Relaxed structures: I4/mmm Ba4Sb2O(101) on Ibam Ba2ZnAs2(110)

3 cells of Ba4Sb2O(101) on 3 of Ba2ZnAs2(110), with [13-1] along [1-13]; the film is strained by +3.5% and −4.2% in the plane and +0.2% along its normal. The learned potential PET-MAD placed the film on the substrate, for up to three pairs of terminations. DFT then relaxed up to 6 Å on each side of the interface, with the rest of the substrate held and the rest of the film rigid, and the same atoms of each slab alone.

The interface (48 As, 108 Ba, 15 O, 30 Sb and 24 Zn atoms), relaxed in r2SCAN+rVV10:
225
Lattice="-9.8144 -7.5479 0 9.8144 -7.5479 0 0 0 64" pbc="T T F"
Ba -0.005 -13.869 7.604
Ba -3.276 -6.322 7.604
Ba 3.267 -6.322 7.604
As -6.545 -6.319 8.273
As -0.002 -6.319 8.273
As 6.541 -6.319 8.273
Ba -3.274 -10.695 9.143
Ba 3.269 -10.695 9.143
Ba -0.002 -3.147 9.143
As -0.004 -11.416 9.578
As -3.275 -3.868 9.578
As 3.268 -3.868 9.578
Zn -1.694 -13.276 10.198
Zn 1.689 -13.277 10.194
Zn -4.965 -5.728 10.198
Zn -1.583 -5.729 10.194
Zn 1.578 -5.728 10.198
Zn 4.96 -5.729 10.194
As -3.272 -7.641 10.659
As 3.27 -7.641 10.659
As -0.001 -0.093 10.659
Ba -6.545 -8.412 11.03
Ba -0.003 -8.412 11.03
Ba 6.54 -8.412 11.03
As -3.274 -12.575 12.046
As 3.269 -12.575 12.046
As -0.002 -5.027 12.046
Ba 0 -12.528 12.845
Ba -3.272 -4.98 12.845
Ba 3.272 -4.98 12.845
Ba -3.271 -9.531 13.532
Ba 3.271 -9.531 13.532
Ba 0 -1.983 13.532
As -6.543 -9.479 14.359
As 0 -9.479 14.359
As 6.543 -9.479 14.359
Ba -6.543 -6.204 15.236
Ba 0 -6.204 15.236
Ba 6.543 -6.204 15.236
As 0 -14.453 15.677
As -3.272 -6.905 15.677
As 3.271 -6.905 15.677
Zn -4.907 -8.823 16.251
Zn -1.636 -8.823 16.251
Zn 1.636 -8.823 16.251
Zn 4.907 -8.823 16.251
Zn -1.636 -1.276 16.251
Zn 1.636 -1.276 16.251
As -3.271 -10.741 16.825
As 3.272 -10.741 16.825
As 0 -3.193 16.825
Ba 0 -11.443 17.266
Ba -3.272 -3.895 17.266
Ba 3.272 -3.895 17.266
As -6.543 -8.168 18.143
As 0 -8.168 18.143
As 6.543 -8.168 18.143
Ba -3.272 -8.116 18.969
Ba 3.272 -8.116 18.969
Ba 0 -0.568 18.969
Ba -6.543 -5.119 19.657
Ba 0 -5.119 19.657
Ba 6.543 -5.119 19.657
As 0 -12.615 20.483
As -3.271 -5.067 20.483
As 3.272 -5.067 20.483
Ba -6.543 -9.34 21.36
Ba 0 -9.34 21.36
Ba 6.543 -9.34 21.36
As -3.271 -10.042 21.801
As 3.271 -10.042 21.801
As 0 -2.494 21.801
Zn -1.636 -11.96 22.375
Zn 1.636 -11.96 22.375
Zn -4.907 -4.412 22.375
Zn -1.636 -4.412 22.375
Zn 1.636 -4.412 22.375
Zn 4.907 -4.412 22.375
As -6.543 -6.33 22.949
As 0 -6.33 22.949
As 6.543 -6.33 22.949
Ba 0 -14.579 23.39
Ba -3.272 -7.031 23.39
Ba 3.271 -7.031 23.39
As 0 -11.304 24.267
As -3.272 -3.756 24.267
As 3.272 -3.756 24.267
Ba -3.272 -11.252 25.093
Ba 3.272 -11.252 25.093
Ba 0 -3.704 25.093
Ba -6.543 -8.255 25.781
Ba 0 -8.255 25.781
Ba 6.543 -8.255 25.781
As 3.275 -8.244 26.602
As -3.404 -8.194 26.719
As 0.062 -0.719 26.69
Ba 3.14 -4.837 27.442
Ba -0.16 -12.61 27.47
As 6.334 -5.552 27.568
Ba -3.35 -4.951 27.665
As -0.12 -5.656 27.778
As -6.682 -5.61 28.142
Zn -8.083 -7.657 28.4
Zn 1.499 -7.511 28.445
Zn 4.804 -7.414 28.526
Zn -1.672 -7.608 28.56
Zn -4.986 -7.544 28.727
As -0.018 -9.525 28.937
As -6.658 -9.365 29.346
Ba 3.193 -10.086 29.371
Ba -0.179 -2.862 29.401
Ba -3.287 -10.35 29.501
As 6.508 -9.287 29.519
Zn 7.1 -6.833 29.507
As 3.063 -6.71 30.17
As -3.183 -6.888 30.462
Ba 0.026 -6.777 31.308
As -2.374 -12.98 31.397
Ba -6.269 -6.328 31.64
Ba 2.81 -3.718 31.905
Ba 0.233 -11.069 31.975
O 0.124 -3.394 31.995
Ba -0.171 -0.317 31.964
Ba 5.031 -7.928 32.226
O 1.183 -13.505 32.319
O -0.36 -8.698 32.753
Ba -2.404 -3.766 32.891
Ba -2.687 -8.479 33.582
Sb 3.746 -10.875 33.956
Sb -6.281 -8.57 34.334
Ba 6.799 -5.573 34.38
Sb 3.469 -5.859 34.519
Ba 1.239 -13.389 34.839
Ba 1.097 -8.402 34.777
Ba 0.895 -3.391 34.854
Sb 8.32 -8.434 35.449
Sb -1.471 -5.874 35.642
Sb -1.325 -10.824 35.899
Ba 4.841 -8.518 36.649
Ba -4.874 -5.866 36.556
Ba -5.053 -10.839 36.747
O 1.793 -13.433 37.475
Ba 1.787 -10.919 37.477
Ba -8.027 -8.403 37.477
O 1.793 -8.401 37.475
Ba 1.787 -5.887 37.477
O 1.793 -3.369 37.475
Ba -1.347 -13.404 38.356
Ba -1.347 -8.372 38.356
Ba -1.347 -3.34 38.356
Sb 5.03 -10.925 39.29
Sb -4.785 -8.409 39.29
Sb 5.029 -5.893 39.29
Ba 2.535 -8.406 40.005
Ba -7.279 -5.89 40.005
Ba 2.535 -3.374 40.005
Sb 0.046 -10.915 40.719
Sb 0.046 -5.883 40.719
Sb 0.046 -0.851 40.719
Ba -3.392 -10.953 41.655
Ba 6.422 -8.437 41.655
Ba -3.392 -5.921 41.655
Ba 3.291 -10.919 42.533
Ba -6.524 -8.403 42.533
O 3.297 -8.401 42.531
O -6.518 -5.885 42.531
Ba 3.291 -5.887 42.533
O 3.297 -3.369 42.531
Ba 0.157 -13.404 43.412
Ba 0.157 -8.372 43.412
Ba 0.157 -3.34 43.412
Sb -3.281 -8.409 44.345
Sb 6.533 -5.893 44.345
Sb -3.281 -3.377 44.345
Ba 4.039 -8.406 45.06
Ba -5.775 -5.89 45.06
Ba 4.039 -3.374 45.06
Sb 1.55 -10.915 45.774
Sb -8.264 -8.399 45.774
Sb 1.55 -5.883 45.774
Ba -1.888 -10.953 46.71
Ba 7.926 -8.437 46.71
Ba -1.888 -5.921 46.71
O -5.014 -10.917 47.586
Ba 4.795 -10.919 47.588
Ba -5.02 -8.403 47.588
O 4.801 -8.401 47.586
O -5.014 -5.885 47.586
Ba 4.795 -5.887 47.588
Ba 1.661 -13.404 48.467
Ba 1.661 -8.372 48.467
Ba 1.661 -3.34 48.467
Sb -1.777 -13.441 49.401
Sb -1.777 -8.409 49.401
Sb -1.777 -3.377 49.401
Ba -4.271 -10.922 50.115
Ba 5.543 -8.406 50.115
Ba -4.271 -5.89 50.115
Sb 3.054 -10.915 50.83
Sb -6.761 -8.399 50.83
Sb 3.054 -5.883 50.83
Ba -0.575 -10.92 51.889
Ba -0.575 -5.888 51.889
Ba -0.575 -0.856 51.889
Ba -3.564 -8.403 52.629
Ba 6.25 -5.887 52.629
Ba -3.564 -3.371 52.629
O -3.083 -10.919 52.762
O 6.731 -8.403 52.762
O -3.083 -5.887 52.762
Ba 2.933 -8.402 53.377
Ba -6.881 -5.886 53.377
Ba 2.933 -3.37 53.377
Sb -0.363 -13.434 54.682
Sb -0.363 -8.402 54.682
Sb -0.363 -3.37 54.682
Ba -3.03 -10.923 55.377
Ba 6.784 -8.407 55.377
Ba -3.03 -5.891 55.377
Sb 4.355 -10.92 55.481
Sb -5.46 -8.404 55.481
Sb 4.355 -5.888 55.481
Ba 1.23 -10.916 56.42
Ba -8.584 -8.4 56.42
Ba 1.23 -5.884 56.42

The strained slab of I4/mmm Ba4Sb2O(101) alone (60 Ba, 15 O and 30 Sb atoms), relaxed in r2SCAN+rVV10:
105
Lattice="-9.8144 -7.5479 0 9.8144 -7.5479 0 0 0 38.4" pbc="T T F"
Ba 0.405 -10.903 7.176
Ba 0.405 -5.877 7.176
Ba 0.406 -0.843 7.175
O -0.347 -13.422 7.431
O -0.348 -8.389 7.43
O -0.347 -3.356 7.431
Ba -2.647 -8.386 8.432
Ba 7.17 -5.871 8.431
Ba -2.645 -3.355 8.431
Sb 3.519 -10.908 9.09
Sb -6.294 -8.392 9.09
Sb 3.519 -5.876 9.09
Ba 1.194 -13.424 9.681
Ba 1.194 -8.392 9.685
Ba 1.194 -3.36 9.682
Sb -1.423 -10.901 10.455
Sb 8.391 -8.385 10.455
Sb -1.424 -5.869 10.455
Ba -4.965 -10.907 11.387
Ba 4.851 -8.391 11.387
Ba -4.966 -5.875 11.388
O 1.782 -13.424 12.268
Ba 1.776 -10.91 12.271
Ba -8.038 -8.395 12.271
O 1.782 -8.392 12.268
Ba 1.776 -5.878 12.271
O 1.782 -3.36 12.268
Ba -1.358 -13.395 13.15
Ba -1.358 -8.363 13.15
Ba -1.358 -3.331 13.15
Sb 5.019 -10.916 14.083
Sb -4.796 -8.4 14.083
Sb 5.019 -5.884 14.083
Ba 2.525 -8.397 14.798
Ba -7.29 -5.881 14.798
Ba 2.525 -3.365 14.798
Sb 0.036 -10.906 15.512
Sb 0.036 -5.874 15.512
Sb 0.036 -0.842 15.512
Ba -3.403 -10.944 16.448
Ba 6.411 -8.428 16.448
Ba -3.403 -5.912 16.448
Ba 3.28 -10.91 17.326
Ba -6.534 -8.395 17.326
O 3.286 -8.392 17.324
O -6.529 -5.876 17.324
Ba 3.28 -5.878 17.326
O 3.286 -3.36 17.324
Ba 0.146 -13.395 18.205
Ba 0.146 -8.363 18.205
Ba 0.146 -3.331 18.205
Sb -3.292 -8.4 19.138
Sb 6.522 -5.884 19.138
Sb -3.292 -3.368 19.138
Ba 4.028 -8.397 19.853
Ba -5.786 -5.881 19.853
Ba 4.028 -3.365 19.853
Sb 1.539 -10.906 20.567
Sb -8.275 -8.39 20.567
Sb 1.539 -5.874 20.567
Ba -1.899 -10.944 21.503
Ba 7.915 -8.428 21.503
Ba -1.899 -5.912 21.503
O -5.025 -10.908 22.379
Ba 4.784 -10.91 22.381
Ba -5.031 -8.395 22.381
O 4.79 -8.392 22.379
O -5.025 -5.876 22.379
Ba 4.784 -5.878 22.381
Ba 1.65 -13.395 23.26
Ba 1.65 -8.363 23.26
Ba 1.65 -3.331 23.26
Sb -1.788 -13.432 24.194
Sb -1.788 -8.4 24.194
Sb -1.788 -3.368 24.194
Ba -4.282 -10.913 24.908
Ba 5.532 -8.397 24.908
Ba -4.282 -5.881 24.908
Sb 3.043 -10.906 25.623
Sb -6.771 -8.39 25.623
Sb 3.043 -5.874 25.623
Ba -0.585 -10.911 26.682
Ba -0.585 -5.879 26.682
Ba -0.585 -0.847 26.682
Ba -3.575 -8.394 27.422
Ba 6.239 -5.878 27.422
Ba -3.575 -3.362 27.422
O -3.094 -10.91 27.555
O 6.72 -8.394 27.555
O -3.094 -5.878 27.555
Ba 2.922 -8.393 28.171
Ba -6.892 -5.877 28.171
Ba 2.922 -3.361 28.171
Sb -0.374 -13.426 29.475
Sb -0.374 -8.394 29.475
Sb -0.374 -3.362 29.475
Ba -3.041 -10.914 30.17
Ba 6.774 -8.398 30.17
Ba -3.041 -5.883 30.17
Sb 4.344 -10.912 30.274
Sb -5.471 -8.396 30.274
Sb 4.344 -5.88 30.274
Ba 1.22 -10.907 31.213
Ba -8.595 -8.391 31.213
Ba 1.22 -5.875 31.213

The interface (48 As, 108 Ba, 15 O, 30 Sb and 24 Zn atoms), relaxed in r2SCAN+rVV10:
225
Lattice="-9.8144 -7.5479 0 9.8144 -7.5479 0 0 0 64" pbc="T T F"
Ba -0.005 -13.869 7.529
Ba -3.276 -6.322 7.529
Ba 3.267 -6.322 7.529
As -6.545 -6.319 8.198
As -0.002 -6.319 8.198
As 6.541 -6.319 8.198
Ba -3.274 -10.695 9.068
Ba 3.269 -10.695 9.068
Ba -0.002 -3.147 9.068
As -0.004 -11.416 9.503
As -3.275 -3.868 9.503
As 3.268 -3.868 9.503
Zn -1.694 -13.276 10.123
Zn 1.689 -13.277 10.119
Zn -4.965 -5.728 10.123
Zn -1.583 -5.729 10.119
Zn 1.578 -5.728 10.123
Zn 4.96 -5.729 10.119
As -3.272 -7.641 10.584
As 3.27 -7.641 10.584
As -0.001 -0.093 10.584
Ba -6.545 -8.412 10.954
Ba -0.003 -8.412 10.954
Ba 6.54 -8.412 10.954
As -3.274 -12.575 11.971
As 3.269 -12.575 11.971
As -0.002 -5.027 11.971
Ba 0 -12.528 12.77
Ba -3.272 -4.98 12.77
Ba 3.272 -4.98 12.77
Ba -3.271 -9.531 13.457
Ba 3.271 -9.531 13.457
Ba 0 -1.983 13.457
As -6.543 -9.479 14.284
As 0 -9.479 14.284
As 6.543 -9.479 14.284
Ba -6.543 -6.204 15.161
Ba 0 -6.204 15.161
Ba 6.543 -6.204 15.161
As 0 -14.453 15.601
As -3.272 -6.905 15.601
As 3.271 -6.905 15.601
Zn -4.907 -8.823 16.175
Zn -1.636 -8.823 16.175
Zn 1.636 -8.823 16.175
Zn 4.907 -8.823 16.175
Zn -1.636 -1.276 16.175
Zn 1.636 -1.276 16.175
As -3.271 -10.741 16.75
As 3.272 -10.741 16.75
As 0 -3.193 16.75
Ba 0 -11.443 17.19
Ba -3.272 -3.895 17.19
Ba 3.272 -3.895 17.19
As -6.543 -8.168 18.067
As 0 -8.168 18.067
As 6.543 -8.168 18.067
Ba -3.272 -8.116 18.894
Ba 3.272 -8.116 18.894
Ba 0 -0.568 18.894
Ba -6.543 -5.119 19.581
Ba 0 -5.119 19.581
Ba 6.543 -5.119 19.581
As 0 -12.615 20.408
As -3.271 -5.067 20.408
As 3.272 -5.067 20.408
Ba -6.543 -9.34 21.285
Ba 0 -9.34 21.285
Ba 6.543 -9.34 21.285
As -3.271 -10.042 21.726
As 3.271 -10.042 21.726
As 0 -2.494 21.726
Zn -1.636 -11.96 22.3
Zn 1.636 -11.96 22.3
Zn -4.907 -4.412 22.3
Zn -1.636 -4.412 22.3
Zn 1.636 -4.412 22.3
Zn 4.907 -4.412 22.3
As -6.543 -6.33 22.874
As 0 -6.33 22.874
As 6.543 -6.33 22.874
Ba 0 -14.579 23.315
Ba -3.272 -7.031 23.315
Ba 3.271 -7.031 23.315
As 0 -11.304 24.192
As -3.272 -3.756 24.192
As 3.272 -3.756 24.192
Ba -3.272 -11.252 25.018
Ba 3.272 -11.252 25.018
Ba 0 -3.704 25.018
Ba -6.543 -8.255 25.706
Ba 0 -8.255 25.706
Ba 6.543 -8.255 25.706
As 3.345 -8.279 26.464
As -3.222 -8.162 26.491
As -0.066 -0.681 26.599
Ba 3.289 -4.995 27.349
Ba -3.298 -4.82 27.494
Ba 0.022 -12.49 27.591
As -6.535 -5.633 27.84
As 0.057 -5.568 27.857
As 6.504 -5.619 27.984
Zn 1.747 -7.652 28.299
Zn -8.163 -7.561 28.399
Zn -4.881 -7.51 28.381
Zn -1.576 -7.417 28.392
Zn 4.964 -7.635 28.513
Zn 8.048 -7.507 28.637
As -6.454 -9.514 28.897
Ba -3.107 -10.092 29.054
As 0.015 -9.36 29.067
As 6.53 -9.535 29.294
Ba 0.028 -2.519 29.378
Ba 3.18 -10.228 29.794
As 3.26 -6.982 30.157
As -3.229 -6.864 30.235
As 0.035 -14.481 30.306
Ba -6.557 -6.871 31.05
Ba 0.209 -6.747 30.966
Ba 4.079 -4.162 31.409
Ba 6.524 -7.254 31.721
Ba -3.274 -4.131 32.291
Ba -3.212 -8.892 32.829
Sb 3.299 -11.693 33.34
Ba 0.413 -14.186 33.623
Sb -6.538 -9.164 33.632
Sb 3.152 -6.5 33.699
Ba 0.798 -9.264 33.822
Ba 0.684 -4.01 34.067
Sb -1.884 -11.652 34.398
Sb -1.705 -6.536 34.542
Sb -1.891 -1.637 34.464
Ba 4.674 -9.073 35.607
Ba -5.077 -6.555 35.707
Ba 4.748 -4.167 35.759
Ba 1.396 -11.731 36.394
O 0.925 -9.2 36.384
O 0.819 -14.16 36.469
Ba 1.29 -6.642 36.535
O 0.846 -4.058 36.549
Ba 1.354 -1.506 36.503
Ba 8.152 -6.624 37.235
Ba -1.608 -9.197 37.275
Ba -1.665 -4.049 37.343
Sb -5.26 -9.139 38.3
Sb 4.555 -6.623 38.3
Sb -5.259 -4.107 38.3
Ba 2.061 -9.136 39.014
Ba -7.753 -6.62 39.014
Ba 2.061 -4.104 39.014
Sb -0.428 -11.645 39.729
Sb -0.428 -6.613 39.729
Sb -0.428 -1.581 39.729
Ba -3.867 -11.683 40.664
Ba 5.948 -9.167 40.664
Ba -3.867 -6.651 40.664
Ba 2.816 -11.649 41.542
Ba -6.998 -9.133 41.542
O 2.822 -9.131 41.54
O -6.992 -6.615 41.54
Ba 2.816 -6.617 41.542
O 2.822 -4.099 41.54
Ba -0.317 -14.134 42.421
Ba -0.318 -9.102 42.421
Ba -0.317 -4.07 42.421
Sb -3.756 -9.139 43.355
Sb 6.059 -6.623 43.355
Sb -3.756 -4.107 43.355
Ba 3.565 -9.136 44.069
Ba -6.25 -6.62 44.069
Ba 3.565 -4.104 44.069
Sb 1.076 -11.645 44.784
Sb 1.075 -6.613 44.784
Sb 1.075 -1.581 44.784
Ba -2.363 -11.683 45.72
Ba 7.452 -9.167 45.72
Ba -2.363 -6.651 45.72
Ba 4.32 -11.649 46.597
Ba -5.494 -9.133 46.597
O 4.326 -9.131 46.595
O -5.488 -6.615 46.595
Ba 4.32 -6.617 46.597
O 4.326 -4.099 46.595
Ba 1.186 -14.134 47.476
Ba 1.186 -9.102 47.476
Ba 1.186 -4.07 47.476
Sb -2.252 -9.139 48.41
Sb 7.563 -6.623 48.41
Sb -2.252 -4.107 48.41
Ba 5.068 -9.136 49.125
Ba -4.746 -6.62 49.125
Ba 5.069 -4.104 49.125
Sb 2.579 -11.645 49.839
Sb -7.235 -9.129 49.839
Sb 2.579 -6.613 49.839
Ba -0.859 -11.683 50.775
Ba -0.859 -6.651 50.775
Ba -0.859 -1.619 50.775
O -3.985 -11.647 51.65
Ba -3.991 -9.133 51.653
O 5.83 -9.131 51.65
O -3.985 -6.615 51.65
Ba 5.824 -6.617 51.653
Ba -3.99 -4.101 51.653
Ba 2.731 -9.137 52.528
Ba -7.083 -6.621 52.528
Ba 2.731 -4.105 52.528
Sb -0.785 -14.175 53.48
Sb -0.785 -9.143 53.48
Sb -0.785 -4.112 53.48
Ba -3.421 -11.653 54.228
Ba 6.394 -9.137 54.228
Ba -3.421 -6.621 54.228
Sb 4.075 -11.652 54.812
Sb -5.739 -9.136 54.812
Sb 4.075 -6.62 54.812
Ba 0.402 -11.658 55.538
Ba 0.402 -6.626 55.538
Ba 0.402 -1.594 55.538
O -1.908 -11.664 56.474
O -1.908 -6.632 56.474
O -1.908 -1.6 56.474
Ba -2.673 -9.139 56.733
Ba 7.142 -6.623 56.733
Ba -2.673 -4.107 56.733

The strained slab of I4/mmm Ba4Sb2O(101) alone (60 Ba, 15 O and 30 Sb atoms), relaxed in r2SCAN+rVV10:
105
Lattice="-9.8144 -7.5479 0 9.8144 -7.5479 0 0 0 38.4" pbc="T T F"
Ba -3.333 -9.232 7.182
Ba 6.481 -6.715 7.181
Ba -3.333 -4.199 7.181
Sb 3.345 -11.745 8.105
Sb -6.469 -9.231 8.105
Sb 3.345 -6.714 8.105
Ba 0.91 -14.262 8.231
Ba 0.91 -9.229 8.232
Ba 0.91 -4.198 8.231
Sb -1.746 -11.747 8.913
Sb -1.747 -6.715 8.913
Sb -1.747 -1.683 8.913
Ba 4.747 -9.231 10.212
Ba -5.069 -6.715 10.212
Ba 4.748 -4.199 10.212
O 0.969 -14.262 10.867
O 0.968 -9.229 10.867
O 0.966 -4.198 10.867
Ba 1.436 -11.746 10.96
Ba 1.438 -6.713 10.961
Ba 1.436 -1.683 10.96
Ba -1.533 -9.23 11.72
Ba 8.282 -6.715 11.719
Ba -1.533 -4.199 11.72
Sb -5.175 -9.233 12.78
Sb 4.639 -6.717 12.78
Sb -5.175 -4.201 12.78
Ba 2.145 -9.23 13.495
Ba -7.669 -6.714 13.495
Ba 2.145 -4.198 13.495
Sb -0.344 -11.739 14.21
Sb -0.344 -6.707 14.21
Sb -0.344 -1.675 14.21
Ba -3.782 -11.777 15.145
Ba 6.032 -9.261 15.145
Ba -3.782 -6.745 15.145
Ba 2.901 -11.743 16.023
Ba -6.914 -9.227 16.023
O 2.907 -9.225 16.021
O -6.908 -6.709 16.021
Ba 2.901 -6.711 16.023
O 2.907 -4.193 16.021
Ba -0.233 -14.228 16.902
Ba -0.233 -9.196 16.902
Ba -0.233 -4.164 16.902
Sb -3.671 -9.233 17.836
Sb 6.143 -6.717 17.836
Sb -3.671 -4.201 17.836
Ba 3.649 -9.23 18.55
Ba -6.165 -6.714 18.55
Ba 3.649 -4.198 18.55
Sb 1.16 -11.739 19.265
Sb 1.16 -6.707 19.265
Sb 1.16 -1.675 19.265
Ba -2.279 -11.777 20.201
Ba 7.536 -9.261 20.201
Ba -2.279 -6.745 20.201
Ba -5.41 -9.227 21.078
O 4.41 -9.225 21.076
O -5.404 -6.709 21.076
Ba 4.404 -6.711 21.078
Ba -5.41 -4.195 21.078
O 4.41 -4.193 21.076
Ba 1.271 -9.196 21.957
Ba -8.544 -6.68 21.957
Ba 1.271 -4.164 21.957
Sb -2.167 -9.233 22.891
Sb 7.647 -6.717 22.891
Sb -2.167 -4.201 22.891
Ba 5.153 -9.23 23.606
Ba -4.662 -6.714 23.606
Ba 5.153 -4.198 23.606
Sb 2.664 -11.739 24.32
Sb -7.151 -9.223 24.32
Sb 2.664 -6.707 24.32
Ba -0.775 -11.777 25.256
Ba -0.775 -6.745 25.256
Ba -0.775 -1.713 25.256
O -3.9 -11.741 26.131
Ba -3.906 -9.227 26.134
O 5.914 -9.225 26.131
O -3.9 -6.709 26.131
Ba 5.908 -6.711 26.134
Ba -3.906 -4.195 26.134
Ba 2.816 -9.231 27.009
Ba -6.999 -6.715 27.009
Ba 2.816 -4.199 27.009
Sb -0.701 -14.269 27.96
Sb -0.701 -9.237 27.96
Sb -0.701 -4.205 27.96
Ba -3.336 -11.747 28.709
Ba 6.478 -9.231 28.709
Ba -3.336 -6.715 28.709
Sb 4.16 -11.746 29.293
Sb -5.655 -9.23 29.293
Sb 4.16 -6.714 29.293
Ba 0.487 -11.752 30.019
Ba 0.487 -6.72 30.019
Ba 0.487 -1.688 30.019
O -1.824 -11.758 30.954
O -1.824 -6.726 30.954
O -1.824 -1.694 30.954
Ba -2.588 -9.232 31.214
Ba 7.226 -6.716 31.214
Ba -2.588 -4.2 31.214
